Relaxed structures from a DFT study of gaseous Bi(OtBu); name: (tert-butoxo)bismuth

They can include metastable forms and fragments. An ion may have rearranged or come apart. Learned potentials proposed many of the starting structures.

The neutral form of Bi(OtBu) (1 Bi, 4 C, 9 H and 1 O atoms, triplet), relaxed in ωB97X-D3(BJ):
15
pbc="F F F"
Bi 2.532 1.246 1.53
C 0.227 0.916 -1.084
C 0.175 -0.109 0.053
C -0.819 0.333 1.133
C -0.212 -1.487 -0.491
O 1.475 -0.271 0.624
H 0.977 0.614 -1.831
H -0.75 1.009 -1.584
H 0.505 1.912 -0.699
H -1.842 0.399 0.731
H -0.814 -0.385 1.967
H -0.547 1.326 1.529
H -1.21 -1.464 -0.957
H 0.521 -1.813 -1.245
H -0.219 -2.226 0.324

The cation of Bi(OtBu) (1 Bi, 4 C, 9 H and 1 O atoms, charge +1, doublet), relaxed in ωB97X-D3(BJ):
15
pbc="F F F"
Bi 3.011 0.843 0.703
C 0.248 0.973 -0.98
C 0.087 -0.064 0.123
C -0.998 0.325 1.122
C -0.126 -1.467 -0.436
O 1.335 -0.141 0.91
H 1.063 0.699 -1.673
H -0.674 1.043 -1.576
H 0.441 1.977 -0.562
H -1.975 0.345 0.617
H -1.045 -0.404 1.943
H -0.807 1.324 1.543
H -1.076 -1.503 -0.99
H 0.686 -1.745 -1.125
H -0.17 -2.204 0.379

The anion of Bi(OtBu) (1 Bi, 4 C, 9 H and 1 O atoms, charge -1, doublet), relaxed in ωB97X-D3(BJ):
15
pbc="F F F"
Bi 2.589 1.311 1.563
C 0.219 0.913 -1.085
C 0.192 -0.114 0.06
C -0.822 0.331 1.128
C -0.223 -1.488 -0.496
O 1.471 -0.282 0.617
H 0.939 0.59 -1.855
H -0.775 1.031 -1.554
H 0.549 1.889 -0.696
H -1.84 0.436 0.71
H -0.847 -0.409 1.946
H -0.508 1.299 1.553
H -1.225 -1.46 -0.96
H 0.51 -1.818 -1.251
H -0.228 -2.23 0.319
